Relaxed structures: Pm-3m HoRh(110) on P63mc AlN(11-20)

5 cells of HoRh(110) on 3 of AlN(11-20), with [1-10] along [0001]; the film is strained by +4.2% and −4.5% in the plane and +0.3% along its normal. The learned potential PET-MAD placed the film on the substrate, for up to three pairs of terminations. DFT then relaxed up to 6 Å on each side of the interface, with the rest of the substrate held and the rest of the film rigid, and the same atoms of each slab alone.

The interface (72 Al, 25 Ho, 72 N and 25 Rh atoms), relaxed in r2SCAN+rVV10:
194
Lattice="4.9718 0 0 0 16.1163 0 0 0 43.2" pbc="T T F"
N 3.107 0.896 7.184
N 0.623 4.478 7.185
N 3.107 6.269 7.184
N 0.623 9.85 7.185
N 3.107 11.641 7.184
N 0.623 15.223 7.185
Al 4.869 0.734 7.355
Al 2.385 4.64 7.352
Al 4.869 6.106 7.355
Al 2.385 10.012 7.352
Al 4.869 11.478 7.355
Al 2.385 15.384 7.352
N 0.591 1.79 8.705
Al 2.488 1.804 8.667
Al 0.001 3.568 8.666
N 3.077 3.582 8.703
N 0.591 7.162 8.705
Al 2.488 7.176 8.667
Al 0.001 8.94 8.666
N 3.077 8.954 8.703
N 0.591 12.534 8.705
Al 2.488 12.548 8.667
Al 0.001 14.312 8.666
N 3.077 14.327 8.703
N 3.063 0.905 10.26
Al 4.963 0.891 10.279
N 0.577 4.468 10.26
Al 2.478 4.482 10.278
N 3.063 6.277 10.26
Al 4.963 6.263 10.279
N 0.577 9.84 10.26
Al 2.478 9.854 10.278
N 3.063 11.649 10.26
Al 4.963 11.635 10.279
N 0.577 15.212 10.26
Al 2.478 15.226 10.278
N 0.582 1.79 11.813
Al 2.478 1.794 11.815
N 3.068 3.582 11.812
Al 4.963 3.579 11.814
N 0.582 7.162 11.813
Al 2.478 7.166 11.815
N 3.068 8.954 11.812
Al 4.963 8.951 11.814
N 0.582 12.534 11.813
Al 2.478 12.538 11.815
N 3.068 14.326 11.812
Al 4.963 14.323 11.814
N 3.066 0.895 13.361
Al 4.963 0.895 13.361
N 0.58 4.477 13.361
Al 2.478 4.477 13.361
N 3.066 6.267 13.361
Al 4.963 6.267 13.361
N 0.58 9.849 13.361
Al 2.478 9.849 13.361
N 3.066 11.64 13.361
Al 4.963 11.64 13.361
N 0.58 15.221 13.361
Al 2.478 15.221 13.361
N 0.58 1.791 14.912
Al 2.478 1.791 14.912
N 3.066 3.581 14.912
Al 4.963 3.581 14.912
N 0.58 7.163 14.912
Al 2.478 7.163 14.912
N 3.066 8.954 14.912
Al 4.963 8.954 14.912
N 0.58 12.535 14.912
Al 2.478 12.535 14.912
N 3.066 14.326 14.912
Al 4.963 14.326 14.912
N 3.066 0.895 16.463
Al 4.963 0.895 16.463
N 0.58 4.477 16.463
Al 2.478 4.477 16.463
N 3.066 6.267 16.463
Al 4.963 6.267 16.463
N 0.58 9.849 16.463
Al 2.478 9.849 16.463
N 3.066 11.64 16.463
Al 4.963 11.64 16.463
N 0.58 15.221 16.463
Al 2.478 15.221 16.463
N 0.58 1.791 18.014
Al 2.478 1.791 18.014
N 3.066 3.581 18.014
Al 4.963 3.581 18.014
N 0.58 7.163 18.014
Al 2.478 7.163 18.014
N 3.066 8.954 18.014
Al 4.963 8.954 18.014
N 0.58 12.535 18.014
Al 2.478 12.535 18.014
N 3.066 14.326 18.014
Al 4.963 14.326 18.014
Al 0.004 0.908 19.581
N 3.077 0.907 19.575
N 0.587 4.473 19.57
Al 2.486 4.472 19.574
N 3.068 6.266 19.572
Al 4.967 6.263 19.575
N 0.583 9.847 19.555
Al 2.478 9.848 19.557
N 3.074 11.635 19.554
Al 4.968 11.637 19.552
N 0.594 15.232 19.563
Al 2.492 15.232 19.567
N 0.603 1.794 21.145
Al 2.504 1.794 21.144
Al 0.004 3.589 21.125
N 3.077 3.595 21.142
N 0.582 7.149 21.139
Al 2.48 7.159 21.127
N 3.062 8.945 21.101
Al 4.954 8.934 21.082
N 0.605 12.538 21.085
Al 2.499 12.545 21.097
Al 0.015 14.327 21.098
N 3.091 14.331 21.116
N 0.572 9.829 22.616
Al 2.451 9.867 22.637
Al 0.036 11.605 22.622
N 3.128 11.616 22.608
Al 0.053 0.886 22.728
N 3.131 0.861 22.672
N 0.595 4.513 22.688
Al 2.486 4.492 22.714
Al 0.018 6.299 22.744
N 3.092 6.285 22.701
N 0.621 15.21 22.681
Al 2.513 15.206 22.694
Al 4.894 3.493 24.095
Al 4.822 8.951 24.096
N 0.732 12.472 24.106
Al 4.918 14.15 24.051
Al 2.601 1.733 24.239
N 0.699 1.794 24.235
N 3.058 3.539 24.187
Al 2.544 7.239 24.214
N 2.988 9.037 24.185
Al 2.599 12.472 24.169
N 3.081 14.248 24.175
N 0.641 7.231 24.296
Rh 3.739 10.108 26.134
Rh 3.712 3.994 26.308
Ho 0.969 5.667 26.255
Ho 0.64 12.014 26.308
Rh 3.786 14.016 26.297
Ho 1.381 15.404 26.394
Rh 3.692 0.88 26.487
Ho 1.017 2.392 26.52
Rh 3.675 7.116 26.519
Ho 1.382 8.763 26.492
Ho 3.437 5.637 28.733
Rh 0.972 10.467 28.749
Ho 3.349 12.089 28.66
Rh 0.967 13.719 28.681
Rh 1.018 0.786 28.792
Ho 3.467 2.428 28.777
Rh 0.948 4.067 28.762
Rh 1.016 7.226 28.756
Ho 3.604 8.868 28.791
Ho 3.569 15.329 28.797
Rh 3.454 0.81 31.122
Ho 0.968 2.422 31.122
Rh 3.454 4.034 31.122
Ho 0.968 5.645 31.122
Rh 3.454 7.257 31.122
Ho 0.968 8.868 31.122
Rh 3.454 10.48 31.122
Ho 0.968 12.092 31.122
Rh 3.454 13.703 31.122
Ho 0.968 15.315 31.122
Ho 3.453 2.421 33.538
Ho 3.453 5.644 33.538
Ho 3.453 8.867 33.538
Ho 3.453 12.091 33.538
Ho 3.453 15.314 33.538
Rh 0.966 0.809 33.616
Rh 0.966 4.033 33.616
Rh 0.966 7.256 33.616
Rh 0.966 10.479 33.616
Rh 0.966 13.702 33.616
Rh 3.45 0.81 35.786
Rh 3.45 4.033 35.786
Rh 3.45 7.256 35.786
Rh 3.45 10.48 35.786
Rh 3.45 13.703 35.786
Ho 0.967 2.422 35.987
Ho 0.967 5.645 35.987
Ho 0.967 8.868 35.987
Ho 0.967 12.091 35.987
Ho 0.967 15.315 35.987

The strained slab of Pm-3m HoRh(110) alone (25 Ho and 25 Rh atoms), relaxed in r2SCAN+rVV10:
50
Lattice="4.9718 0 0 0 16.1163 0 0 0 23.04" pbc="T T F"
Ho 1.202 2.409 6.738
Ho 1.202 5.632 6.738
Ho 1.202 8.856 6.738
Ho 1.202 12.079 6.738
Ho 1.202 15.302 6.738
Rh 3.685 0.797 6.929
Rh 3.685 4.02 6.929
Rh 3.685 7.244 6.929
Rh 3.685 10.467 6.929
Rh 3.685 13.69 6.929
Rh 1.202 0.797 9.072
Ho 3.688 2.408 9.139
Rh 1.202 4.02 9.072
Ho 3.688 5.631 9.139
Rh 1.202 7.243 9.072
Ho 3.688 8.855 9.139
Rh 1.202 10.467 9.072
Ho 3.688 12.078 9.139
Rh 1.202 13.69 9.072
Ho 3.688 15.301 9.139
Rh 3.688 0.797 11.518
Ho 1.202 2.409 11.518
Rh 3.688 4.021 11.518
Ho 1.202 5.632 11.518
Rh 3.688 7.244 11.518
Ho 1.202 8.855 11.518
Rh 3.688 10.467 11.518
Ho 1.202 12.079 11.518
Rh 3.688 13.69 11.518
Ho 1.202 15.302 11.518
Ho 3.687 2.408 13.935
Ho 3.687 5.631 13.935
Ho 3.687 8.854 13.935
Ho 3.687 12.078 13.935
Ho 3.687 15.301 13.935
Rh 1.2 0.796 14.012
Rh 1.2 4.02 14.012
Rh 1.2 7.243 14.012
Rh 1.2 10.466 14.012
Rh 1.2 13.689 14.012
Rh 3.684 0.797 16.183
Rh 3.684 4.02 16.183
Rh 3.684 7.243 16.183
Rh 3.684 10.467 16.183
Rh 3.684 13.69 16.183
Ho 1.202 2.409 16.383
Ho 1.202 5.632 16.383
Ho 1.202 8.855 16.383
Ho 1.202 12.079 16.383
Ho 1.202 15.302 16.383
